Relaxed structures: Fm-3m NaCl(100) on Pa-3 SrN2O6(100)

4 cells of NaCl(100) on 1 of SrN2O6(100), with [01-1] along [010]; the film is strained by −2.1% and −2.1% in the plane and +1.1% along its normal. The learned potential PET-MAD placed the film on the substrate, for up to three pairs of terminations. DFT then relaxed up to 6 Å on each side of the interface, with the rest of the substrate held and the rest of the film rigid, and the same atoms of each slab alone.

The interface (28 Cl, 20 N, 28 Na, 60 O and 10 Sr atoms), relaxed in r2SCAN+rVV10:
146
Lattice="7.684 0 0 0 7.684 0 0 0 51.84" pbc="T T F"
O 5.632 3.276 6.678
O 5.904 7.111 6.675
O 7.386 2.014 6.911
O 4.137 5.858 6.918
N 6.281 2.42 7.288
N 5.249 6.259 7.291
O 5.785 1.939 8.37
O 5.745 5.778 8.373
Sr 7.615 0.006 8.613
O 2.247 1.552 8.589
Sr 3.914 3.849 8.615
O 1.594 5.395 8.593
N 2.687 1.147 9.691
N 1.154 4.989 9.696
O 2.175 0.143 10.237
O 1.659 3.982 10.238
O 3.623 1.745 10.256
O 0.217 5.588 10.261
O 5.991 0.169 10.723
O 5.527 4.004 10.73
O 7.496 1.721 10.771
O 4.031 5.565 10.77
N 6.476 1.188 11.259
N 5.048 5.03 11.259
O 5.94 1.676 12.277
O 5.586 5.518 12.277
Sr 3.842 0 12.445
Sr 0 3.842 12.445
O 2.098 2.166 12.614
O 1.744 6.008 12.614
N 2.646 2.646 13.641
N 1.195 6.488 13.641
O 3.674 2.098 14.121
O 0.168 5.94 14.121
O 2.166 3.674 14.189
O 1.676 7.516 14.189
O 6.008 3.674 14.543
O 5.518 7.516 14.543
O 7.516 2.098 14.611
O 4.011 5.94 14.611
N 6.488 2.646 15.092
N 5.037 6.488 15.092
O 5.94 2.166 16.119
O 5.586 6.008 16.119
Sr 0 0 16.287
Sr 3.842 3.842 16.287
O 2.098 1.676 16.456
O 1.744 5.518 16.456
N 2.646 1.195 17.483
N 1.195 5.037 17.483
O 2.166 0.168 18.031
O 3.674 1.744 17.963
O 1.676 4.011 18.031
O 0.168 5.586 17.963
O 6.008 0.168 18.385
O 5.518 4.011 18.385
O 7.516 1.744 18.454
O 4.011 5.586 18.454
N 6.488 1.195 18.934
N 5.037 5.037 18.934
O 5.94 1.676 19.961
O 5.586 5.518 19.961
Sr 3.842 0 20.129
Sr 0 3.842 20.129
O 2.106 2.15 20.329
O 1.734 6.025 20.313
N 1.194 6.5 21.337
N 2.636 2.636 21.356
O 0.169 5.959 21.81
O 3.635 2.077 21.872
O 2.169 3.678 21.863
O 1.679 7.516 21.883
O 7.477 2.031 22.263
O 6.06 3.67 22.302
O 4.063 5.91 22.259
O 5.485 7.544 22.299
N 6.547 2.638 22.829
N 4.996 6.514 22.82
O 6.086 2.221 23.922
O 5.462 6.084 23.906
Sr 3.873 3.845 23.958
Sr 7.674 7.624 23.968
O 1.934 5.77 24.122
O 1.811 2.133 24.248
N 2.357 1.501 25.205
N 1.607 5.359 25.284
O 3.495 1.827 25.59
O 1.748 0.552 25.732
O 0.47 5.607 25.716
O 2.447 4.71 25.933
Cl 5.518 6.779 27.852
Cl 5.513 2.967 28.002
Na 3.573 1.001 28.111
Na 7.479 4.872 28.15
Cl 1.613 2.857 28.301
Na 3.515 4.838 28.268
Na 7.409 0.983 28.394
Cl 1.668 6.775 28.456
Cl 3.62 1.008 31.014
Na 1.665 2.917 31.047
Na 5.507 2.935 30.997
Cl 3.604 4.839 31.046
Cl 7.409 4.846 31.023
Na 5.5 6.757 31.011
Cl 7.396 1.001 31.096
Na 1.673 6.77 31.117
Na 3.587 1.004 33.858
Na 7.429 1.004 33.858
Cl 1.666 2.925 33.858
Cl 5.508 2.925 33.858
Na 3.587 4.846 33.858
Na 7.429 4.846 33.858
Cl 1.666 6.767 33.858
Cl 5.508 6.767 33.858
Cl 3.587 1.004 36.663
Cl 7.429 1.004 36.663
Na 1.666 2.925 36.663
Na 5.508 2.925 36.663
Cl 3.587 4.846 36.663
Cl 7.429 4.846 36.663
Na 1.666 6.767 36.663
Na 5.508 6.767 36.663
Na 3.587 1.004 39.468
Na 7.429 1.004 39.468
Cl 1.666 2.925 39.468
Cl 5.508 2.925 39.468
Na 3.587 4.846 39.468
Na 7.429 4.846 39.468
Cl 1.666 6.767 39.468
Cl 5.508 6.767 39.468
Cl 3.592 1.004 42.258
Cl 7.434 1.004 42.258
Na 1.676 2.929 42.289
Na 5.518 2.929 42.289
Cl 3.592 4.846 42.258
Cl 7.434 4.846 42.258
Na 1.676 6.771 42.289
Na 5.518 6.771 42.289
Na 3.59 1.003 45.018
Na 7.432 1.003 45.018
Na 3.59 4.845 45.018
Na 7.432 4.845 45.018
Cl 1.669 2.923 45.133
Cl 5.511 2.923 45.133
Cl 1.669 6.765 45.133
Cl 5.511 6.765 45.133

The strained slab of Fm-3m NaCl(100) alone (28 Cl and 28 Na atoms), relaxed in r2SCAN+rVV10:
56
Lattice="7.684 0 0 0 7.684 0 0 0 30.24" pbc="T T F"
Cl 1.683 2.948 6.656
Cl 5.523 2.95 6.654
Cl 1.681 6.791 6.656
Cl 5.523 6.792 6.656
Na 3.602 1.026 6.773
Na 7.443 1.027 6.772
Na 3.602 4.872 6.772
Na 7.445 4.87 6.77
Cl 3.599 1.03 9.523
Cl 7.441 1.031 9.521
Na 1.678 2.951 9.491
Na 5.519 2.951 9.481
Cl 3.599 4.873 9.524
Cl 7.442 4.872 9.521
Na 1.677 6.794 9.484
Na 5.52 6.793 9.484
Na 3.597 1.03 12.311
Na 7.439 1.03 12.311
Cl 1.676 2.951 12.311
Cl 5.518 2.951 12.311
Na 3.597 4.872 12.311
Na 7.439 4.872 12.311
Cl 1.676 6.793 12.311
Cl 5.518 6.793 12.311
Cl 3.597 1.03 15.116
Cl 7.439 1.03 15.116
Na 1.676 2.951 15.116
Na 5.518 2.951 15.116
Cl 3.597 4.872 15.116
Cl 7.439 4.872 15.116
Na 1.676 6.793 15.116
Na 5.518 6.793 15.116
Na 3.597 1.03 17.921
Na 7.439 1.03 17.921
Cl 1.676 2.951 17.921
Cl 5.518 2.951 17.921
Na 3.597 4.872 17.921
Na 7.439 4.872 17.921
Cl 1.676 6.793 17.921
Cl 5.518 6.793 17.921
Cl 3.602 1.03 20.712
Cl 7.444 1.03 20.712
Na 1.686 2.955 20.743
Na 5.528 2.955 20.743
Cl 3.602 4.872 20.712
Cl 7.444 4.872 20.712
Na 1.686 6.797 20.743
Na 5.528 6.797 20.743
Na 3.601 1.029 23.472
Na 7.443 1.029 23.472
Na 3.601 4.871 23.472
Na 7.443 4.871 23.472
Cl 1.68 2.949 23.586
Cl 5.522 2.949 23.586
Cl 1.68 6.791 23.586
Cl 5.522 6.791 23.586
